Relaxed structures: amorphous Si73N27 at 2.443 g/cm³

A learned potential made each cell by melting and quenching, and DFT then relaxed it at 0 K.

A cell of the glass, at a fixed density (N26Si71), relaxed in r2SCAN+rVV10:
97
Lattice="11.7032 0 0 0 11.7032 0 0 0 11.7032" pbc="T T T"
Si 2.727 2.186 0.129
Si 0.192 6.349 0.061
Si 4.293 9.201 0.056
N 6.299 2.327 0.29
N 10.859 3.211 0.303
N 7.016 11.157 0.284
Si 7.58 1.133 0.374
Si 6.716 4.036 0.454
Si 4.814 1.486 0.712
N 8.356 4.06 1.012
Si 7.787 9.745 0.977
N 10.697 0.538 1.189
Si 4.625 5.973 1.315
N 11.59 9.531 1.251
Si 0.385 11.24 1.302
N 5.834 4.78 1.786
N 8.256 1.353 1.933
Si 11.518 3.439 1.947
Si 5.127 8.167 2.047
N 6.896 8.528 2.044
N 9.009 10.302 2.055
Si 0.496 5.679 2.239
Si 2.154 2.897 2.303
Si 9.447 0.24 2.351
Si 8.573 3.001 2.358
Si 10.338 9.258 2.434
Si 2.733 5.215 2.467
N 9.61 7.696 2.659
Si 7.943 7.464 2.844
Si 3.958 1.416 2.889
Si 2.646 11.166 2.92
N 0.955 11.543 2.915
N 10.2 3.049 3.001
Si 6.396 4.722 3.452
N 7.426 3.355 3.59
N 7.557 6.09 3.735
Si 10.665 6.703 3.796
N 10.114 0.479 3.925
N 10.99 9.664 3.993
Si 11.553 11.269 4.227
Si 4.406 8.212 4.315
Si 10.194 2.113 4.496
Si 3.205 6.15 4.528
Si 8.964 5.536 4.842
Si 3.185 10.136 4.89
Si 4.439 0.53 5.016
Si 8.314 3.319 5.128
Si 10.511 8.586 5.27
Si 6.592 11.185 5.295
Si 4.981 4.581 5.581
N 0.533 0.004 5.772
Si 6.024 8.933 5.902
Si 0.063 1.68 6.17
Si 1.594 5.665 6.159
Si 3.887 2.5 6.285
Si 8.349 8.527 6.404
Si 1.691 3.34 6.542
Si 1.583 10.436 6.527
Si 6.958 3.995 6.867
Si 8.953 6.361 7.042
Si 11.697 8.894 7.246
Si 3.723 5.926 7.282
Si 11.571 6.584 7.624
Si 6.791 11.635 7.601
Si 4.451 8.208 7.656
N 7.749 5.265 7.798
Si 10.808 1.939 8.32
Si 6.769 2.2 8.296
Si 8.383 9.999 8.253
Si 3.057 10.01 8.38
Si 4.457 1.934 8.548
Si 0.831 3.455 8.764
Si 4.877 11.394 8.997
Si 10.589 9.886 9.135
Si 8.738 2.505 9.495
Si 3.241 5.319 9.47
Si 7.842 5.345 9.53
Si 0.908 5.654 9.593
N 8.41 6.969 9.649
Si 11.549 0.317 9.802
Si 2.866 3.076 9.754
Si 7.5 8.496 9.841
Si 5.271 8.095 9.891
N 9.012 4.166 10.024
N 10.735 8.596 10.35
Si 2.298 9.676 10.633
N 6.514 4.98 10.672
Si 5.048 5.978 10.735
N 8.815 1.527 10.938
Si 9.47 7.517 10.888
Si 1.723 0.132 11.21
N 8.272 8.678 11.437
Si 5.337 11.197 11.369
Si 10.465 1.516 11.516
Si 0.338 8.647 11.511
Si 9.645 4.423 11.602
N 10.13 6.117 11.656

A cell of the glass, at a fixed density (N28Si75), relaxed in r2SCAN+rVV10:
103
Lattice="11.9309 0 0 0 11.9309 0 0 0 11.9309" pbc="T T T"
Si 11.845 3.849 0.026
Si 0.442 9.639 0.214
Si 7.2 11.841 0.249
N 0.818 0.883 0.584
Si 2.337 1.833 0.645
N 2.003 9.007 0.584
Si 5.07 10.846 0.598
N 11.398 5.592 0.7
Si 9.594 3.103 0.783
Si 7.362 2.188 0.895
Si 4.694 4.964 0.85
Si 9.487 5.451 0.96
Si 9.027 10.778 1.198
Si 5.784 8.741 1.504
N 10.176 0.142 1.621
Si 2.556 4.068 1.662
N 0.326 10.292 1.821
Si 11.909 0.009 1.894
Si 3.815 0.417 2.102
Si 0.614 5.425 2.117
Si 1.72 9.282 2.293
N 10.306 2.909 2.405
Si 7.784 9.694 2.847
Si 10.152 1.298 2.941
Si 5.546 5.377 3.073
Si 9.212 5.809 3.234
Si 7.362 2.215 3.273
Si 10.999 4.206 3.398
Si 0.981 7.385 3.397
Si 4.985 7.69 3.441
N 11.773 0.812 3.483
Si 2.742 10.8 3.726
Si 5.295 1.202 3.853
N 8.764 1.262 3.924
Si 3.581 4.375 3.853
Si 7.488 4.444 3.879
Si 8.885 8.018 4.149
Si 3.003 6.616 4.319
Si 6.67 11.219 4.519
Si 11.117 7.898 4.85
N 1.442 11.023 4.946
N 3.749 10.229 5.032
Si 0.147 0.221 5.092
Si 5.304 9.441 5.084
Si 4.022 2.765 5.523
Si 9.048 0.788 5.579
N 10.433 11.621 5.574
Si 11.604 3.91 5.658
N 7.504 0.054 5.933
N 11.484 9.061 6.137
Si 7.885 4.363 6.156
Si 2.475 10.278 6.19
Si 1.622 2.688 6.448
Si 11.318 6.154 6.425
Si 8.14 8.169 6.444
N 0.698 1.166 6.545
Si 3.419 7.303 6.538
Si 9.664 2.864 6.675
N 2.219 8.618 6.675
Si 10.51 10.341 6.715
Si 5.715 8.115 6.977
Si 5.94 3.414 7.21
Si 9.039 6.179 7.199
Si 0.608 8.176 7.188
N 8.968 9.611 7.155
Si 6.803 0.274 7.505
N 2.517 11.308 7.618
N 6.267 1.863 7.919
Si 0.959 0.167 7.969
N 5.486 11.18 7.963
N 11.472 11.023 8.076
Si 3.092 6.034 8.501
Si 2.122 3.821 8.611
N 8.083 11.799 8.645
Si 8.388 10.082 8.733
Si 3.919 11.516 8.668
Si 5.969 9.601 8.754
N 0.485 8.605 8.874
Si 10.073 3.477 9.001
Si 6.289 4.629 9.33
Si 8.532 5.274 9.277
N 4.046 1.168 9.403
Si 5.215 6.643 9.428
Si 11.414 9.927 9.417
N 1.208 0.955 9.546
Si 5.681 1.802 9.61
Si 1.491 7.362 9.646
Si 0.158 4.505 9.703
N 9.702 9.659 9.811
Si 2.623 1.951 10.033
N 0.276 6.217 10.105
Si 7.826 0.734 10.151
Si 4.266 10 10.41
Si 9.95 1.79 10.65
N 0.109 10.72 10.847
Si 0.156 0.532 10.899
Si 8.794 6.736 11.119
Si 11.139 6.759 11.319
Si 2.954 8.268 11.277
Si 5.881 3.406 11.385
Si 9.586 9.02 11.437
Si 4.899 7.073 11.761
N 11.23 8.405 11.788

A cell of the glass, at a fixed density (N26Si71), relaxed in r2SCAN+rVV10:
97
Lattice="11.7032 0 0 0 11.7032 0 0 0 11.7032" pbc="T T T"
N 2.296 1.349 0.019
N 9.545 0.807 0.115
Si 11.149 3.997 0.122
Si 7.314 6.496 0.203
Si 3.323 8.466 0.264
Si 7.106 9.727 0.295
N 5.872 5.567 0.543
Si 4.835 10.401 0.511
Si 2.884 4.741 0.815
N 0.478 0.095 1.078
Si 0.117 10.19 1.555
N 10.09 10.259 1.561
Si 1.86 0.973 1.666
Si 9.738 0.3 1.754
Si 8.922 6.758 1.841
Si 0.965 3.845 1.91
Si 4.836 5.429 2.001
Si 3.812 7.487 2.48
Si 9.424 8.921 2.5
N 1.292 2.281 2.609
Si 7.291 9.69 2.575
Si 4.411 11.267 2.697
N 2.711 11.653 2.777
Si 7.662 0.247 2.864
N 10.55 1.026 3.152
N 0.656 9.934 3.181
Si 5.227 9.097 3.392
Si 5.738 1.306 3.599
Si 11.472 4.725 3.731
Si 9.202 5.344 3.697
Si 5.348 3.71 3.811
Si 0.227 1.815 3.907
Si 11.205 8.859 3.956
Si 1.735 10.974 4.079
Si 9.395 0.423 4.367
Si 2.617 7.393 4.604
Si 7.635 3.849 4.696
Si 0.296 6.818 4.694
N 11.54 3.287 4.77
N 0.955 0.602 4.989
Si 9.937 10.11 5.424
Si 3.515 3.513 5.491
Si 6.15 8.497 5.462
Si 2.849 9.557 5.567
Si 9.779 6.582 5.652
Si 8.821 2.024 5.858
Si 8.417 8.488 5.946
Si 5.84 0.748 5.963
Si 3.328 5.832 6.191
Si 10.801 3.147 6.369
Si 4.958 10.276 6.4
Si 5.53 6.468 6.478
Si 0.688 0.569 6.749
Si 7.014 4.568 6.815
Si 5.273 2.866 6.976
Si 7.806 0.292 7.224
N 0.144 2.156 7.305
Si 9.926 5.092 7.417
Si 1.428 9.088 7.355
Si 11.153 10.342 7.352
Si 2.027 6.897 7.982
Si 8.201 9.545 7.988
N 8.296 4.715 8.055
N 1.78 0.532 8.174
Si 11.698 6.035 8.749
Si 5.484 6.828 8.689
Si 5.194 9.982 8.688
Si 0.943 1.934 8.816
Si 2.056 10.664 8.899
Si 5.757 2.357 9.188
Si 7.81 1.238 9.351
Si 10.027 9.791 9.405
N 3.667 10.473 9.369
Si 6.817 8.375 9.503
N 1.95 3.141 9.582
Si 8.022 4.203 9.727
N 8.861 2.645 9.844
N 4.541 5.904 9.791
N 4.439 1.552 9.986
N 6.339 3.82 9.987
N 11.586 1.379 10.106
Si 1.048 4.552 10.244
Si 3.068 6.759 10.241
Si 11.081 7.739 10.317
Si 4.651 11.578 10.271
N 1.174 10.589 10.409
Si 3.147 2.443 10.693
N 8.365 5.504 10.841
Si 8.683 11.282 10.841
Si 10.172 2.121 10.863
Si 5.201 4.71 10.89
Si 0.868 0.403 11.146
N 2.098 5.638 11.185
N 7.16 8.137 11.191
Si 1.075 9.116 11.419
N 3.932 3.708 11.526
Si 9.928 5.992 11.588

A cell of the glass, at a fixed density (N28Si75), relaxed in r2SCAN+rVV10:
103
Lattice="11.9309 0 0 0 11.9309 0 0 0 11.9309" pbc="T T T"
Si 1.027 11.54 0.126
Si 1.698 1.915 0.154
Si 11.1 7.37 0.415
N 11.126 3.661 0.843
Si 3.749 2.908 0.949
Si 1.447 7.884 0.873
Si 7.858 9.395 0.959
Si 6.727 11.673 1.088
Si 9.824 4.725 1.322
Si 3.3 5.147 1.344
Si 5.579 5.591 1.336
Si 4.395 10.635 1.324
Si 8.023 1.715 1.513
Si 2.044 10.063 1.553
N 10.407 6.378 1.726
Si 0.314 2.89 1.928
Si 6.712 7.562 2.032
Si 10.02 0.706 2.149
Si 2.057 6.453 2.766
N 11.219 1.811 2.869
Si 5.171 9.092 2.939
Si 8.272 3.512 2.968
Si 8.984 9.149 3.008
Si 4.547 0.285 3.246
Si 10.338 7.232 3.247
Si 4.326 2.609 3.257
Si 6.035 4.351 3.332
Si 0.937 4.448 3.644
Si 1.942 9.863 3.869
Si 8.845 11.267 3.868
Si 6.342 10.931 4.06
Si 7.885 7.387 4.211
N 11.716 7.68 4.215
Si 3.384 7.981 4.152
N 9.277 6.28 4.256
Si 10.789 2.591 4.357
N 9.046 2.737 4.361
N 11.267 4.283 4.471
Si 2.552 3.209 4.91
Si 11.854 9.363 4.947
Si 2.981 11.591 4.946
Si 10.113 5.285 5.403
Si 5.417 5.332 5.458
N 11.516 1.669 5.657
Si 0.403 7.072 5.744
Si 9.987 10.679 5.813
Si 1.334 1.305 5.894
Si 8.319 2.904 5.916
Si 5.036 10.942 6.065
Si 3.196 5.094 6.194
N 1.779 6.154 6.223
N 8.993 4.421 6.402
Si 6.727 7.187 6.359
N 0.609 8.672 6.383
Si 6.061 3.199 6.514
N 10.981 6.294 6.484
Si 10.478 0.84 6.795
N 8.89 1.52 6.793
Si 5.546 1.01 7.143
Si 6.148 9.268 7.367
Si 8.41 10.204 7.581
N 7.705 6.656 7.735
Si 7.785 0.578 7.773
Si 8.403 5.082 7.881
N 3.333 5.279 7.972
Si 1.897 6.251 7.969
Si 0.66 8.924 8.067
Si 0.895 0.371 8.157
Si 10.999 6.387 8.195
N 11.166 0.913 8.419
N 1.983 7.884 8.556
N 11.083 8.136 8.625
N 1.01 10.563 8.59
Si 6.727 3.689 8.749
N 0.511 5.596 8.722
N 9.776 5.367 8.885
Si 9.639 8.948 9.241
Si 4.634 0.948 9.286
Si 7.916 7.371 9.41
Si 4.162 5.498 9.48
N 4.479 7.216 9.642
Si 5.811 8.341 9.595
Si 2.402 1.334 9.694
Si 8.059 1.866 9.754
N 5.48 4.406 9.848
Si 2.976 8.096 9.935
Si 10.44 1.344 10.008
Si 2.016 10.929 10.009
N 5.425 11.461 9.968
N 3.265 9.76 10.146
Si 0.342 5.193 10.396
Si 9.353 5.8 10.518
Si 4.83 10.101 10.836
Si 6.383 0.659 10.896
N 10.977 6.258 11.022
Si 11.68 3.092 11.175
Si 2.483 5.654 11.218
N 2.316 7.421 11.363
Si 5.626 3.895 11.571
Si 9.84 9.388 11.587
Si 7.848 3.226 11.674
N 8.854 4.671 11.754
Si 10.637 11.623 11.923

A cell of the glass, at a fixed density (N26Si71), relaxed in r2SCAN+rVV10:
97
Lattice="11.7032 0 0 0 11.7032 0 0 0 11.7032" pbc="T T T"
Si 0.806 11.264 0.008
Si 5.416 6.872 0.105
N 11.166 3.753 0.178
Si 7.642 6.172 0.293
Si 10.949 2.038 0.381
N 8.555 10.599 0.38
Si 7.091 11.484 0.601
N 10.219 8.313 0.746
Si 3.359 1.948 0.895
Si 7.897 3.931 0.879
Si 4.442 8.768 1.023
Si 2.522 4.144 1.098
Si 10.237 4.717 1.293
N 5 1.862 1.554
Si 4.456 5.335 1.581
Si 10.995 7.01 1.559
Si 9.266 9.542 1.607
N 1.034 11.254 1.762
N 10.774 1.517 2.052
Si 5.849 3.395 2.057
Si 1.601 7.109 2.257
N 7.883 8.671 2.293
N 6.527 11.217 2.265
Si 2.342 0.512 2.456
Si 7.957 6.935 2.617
Si 5.167 0.513 2.669
N 10.111 10.369 2.749
Si 11.241 11.555 2.687
N 3.745 11.203 2.802
N 5.067 8.832 2.856
Si 1.575 4.867 3.078
Si 6.734 9.659 3.067
Si 4.432 7.086 3.392
Si 10.976 4.474 3.5
Si 10.327 2.248 3.59
Si 10.066 6.623 3.669
Si 3.833 9.812 3.832
N 5.269 1.173 4.238
Si 2.331 8.1 4.199
Si 6.157 2.704 4.266
Si 6.281 6.272 4.502
Si 2.108 1.634 4.713
Si 11.634 0.785 4.857
Si 8.329 2.157 4.864
Si 2.704 3.993 4.972
Si 7.486 9.835 5.343
N 4.51 10.277 5.411
Si 4.647 0.338 5.6
Si 5.253 4.332 5.619
Si 10.597 7.61 5.711
N 3.076 0.899 6.028
Si 1.092 8.212 6.24
Si 7.507 0.354 6.292
Si 6.572 7.785 6.269
Si 9.482 9.527 6.412
Si 8.857 3.8 6.489
Si 1.165 4.641 6.639
Si 10.518 5.472 6.684
N 5.827 0.656 6.795
Si 4.785 9.153 6.804
Si 10.777 11.456 6.758
Si 0.963 10.257 7.48
Si 2.464 0.357 7.573
Si 6.754 4.162 7.631
Si 1.8 6.528 7.807
Si 8.944 0.826 8.186
Si 0.741 3.036 8.266
Si 10.077 2.973 8.343
Si 6.896 6.488 8.305
Si 5.514 0.326 8.449
Si 3.329 8.143 8.405
N 1.574 1.506 8.488
N 3.817 0.008 8.634
Si 8.624 9.608 8.703
Si 6.225 9.648 8.896
Si 10.24 5.339 9.032
Si 6.96 2.107 9.154
N 8.996 11.198 9.328
Si 5.208 7.496 9.549
Si 1.569 9.32 9.559
Si 0.535 6.44 9.796
N 9.369 8.472 9.815
N 1.337 3.506 9.862
Si 8.663 6.843 9.877
Si 1.731 1.878 10.203
N 0.482 8.136 10.319
Si 3.537 11.501 10.359
N 2.056 10.602 10.677
N 3.245 1.421 10.92
Si 10.714 8.83 10.895
Si 9.577 11.395 10.93
Si 5.389 10.36 11.143
N 11.062 10.526 11.092
N 9.586 1.397 11.218
Si 0.891 4.537 11.158
N 0.595 1.244 11.339
Si 7.903 1.928 11.358

A cell of the glass, at a fixed density (N28Si75), relaxed in r2SCAN+rVV10:
103
Lattice="11.9309 0 0 0 11.9309 0 0 0 11.9309" pbc="T T T"
N 8.793 7.366 0.026
N 0.699 5.366 0.256
Si 10.456 7.958 0.417
Si 2.603 10.732 0.426
Si 4.918 10.117 0.772
Si 3.462 0.977 0.945
Si 9.1 10.909 0.931
Si 7.355 3.951 1.032
Si 5.925 1.547 1.206
Si 9.729 3.794 1.165
Si 1.211 3.93 1.184
Si 7.725 6.444 1.206
Si 10.341 1.529 1.283
Si 11.811 6.422 1.43
Si 5.801 7.987 1.518
N 9.011 0.513 1.813
Si 7.455 9.601 1.923
Si 1.286 9.701 2.038
Si 10.81 9.737 1.993
N 6.547 2.881 2.245
Si 3.205 5.716 2.462
Si 6.045 11.441 2.539
N 1.952 4.474 2.7
Si 1.529 7.484 2.716
Si 0.232 1.833 2.837
Si 2.448 1.009 3.031
Si 10.467 5.245 2.958
Si 8.337 0.249 3.382
Si 8.468 6.364 3.475
Si 2.405 10.729 3.76
Si 6.912 2.796 3.953
Si 0.884 3.801 3.956
Si 5.579 8.284 3.964
Si 7.988 8.582 3.986
Si 9.629 10.232 4.108
N 8.308 1.723 4.33
Si 4.691 10.481 4.263
N 11.378 4.766 4.405
Si 4.72 6.121 4.44
Si 3.881 1.87 4.664
Si 6.931 5.013 4.784
N 5.621 2.127 4.893
Si 11.608 1.159 5.045
Si 1.115 7.501 5.165
Si 9.477 1.886 5.657
Si 1.467 9.813 5.683
Si 11.311 10.828 5.658
Si 3.157 3.62 6.001
Si 2.833 6.008 5.951
Si 10.774 4.635 6.054
Si 4.097 0.008 6.167
Si 1.051 2.785 6.194
N 9.411 3.58 6.155
Si 10.939 7.667 6.438
Si 5.636 2.253 6.655
Si 7.904 4.121 6.833
N 10.279 6.103 6.882
N 0.108 4.006 7.05
N 9.254 0.84 7.087
N 4.566 3.564 7.058
Si 2.153 11.406 7.206
N 7.172 2.601 7.298
N 5.147 0.762 7.367
Si 10.343 11.508 7.658
Si 8.122 1.44 8.231
N 8.073 5.038 8.303
Si 2.935 6.105 8.311
Si 4.634 4.529 8.519
Si 9.556 5.905 8.489
N 9.491 10.234 8.562
Si 0.285 4.36 8.743
Si 10.368 8.699 8.655
N 7.288 0.057 9.004
Si 5.565 0.396 9.021
Si 3.101 10.325 8.959
N 9.185 7.475 9.131
N 1.574 5.393 9.213
Si 11.831 0.375 9.394
N 10.722 5.027 9.429
Si 6.769 4.892 9.498
N 4.754 10.845 9.471
Si 3.057 8.094 9.581
Si 8.231 10.675 9.721
N 5.385 1.876 10.026
Si 0.4 2.501 10.137
N 7.238 9.286 10.143
Si 8.841 2.355 10.187
Si 4.113 3.103 10.286
N 6.767 6.436 10.398
Si 7.998 7.68 10.385
N 4.608 8.178 10.389
Si 1.28 10.739 10.424
Si 0.134 8.69 10.524
Si 5.535 9.659 10.494
N 1.626 7.696 10.619
Si 10.44 3.881 10.77
Si 1.746 5.964 10.906
Si 10.157 0.644 10.99
Si 6.715 2.756 10.96
N 9.067 11.172 11.172
Si 5.308 6.874 11.306
Si 2.255 2.494 11.555
Si 3.829 5.176 11.913
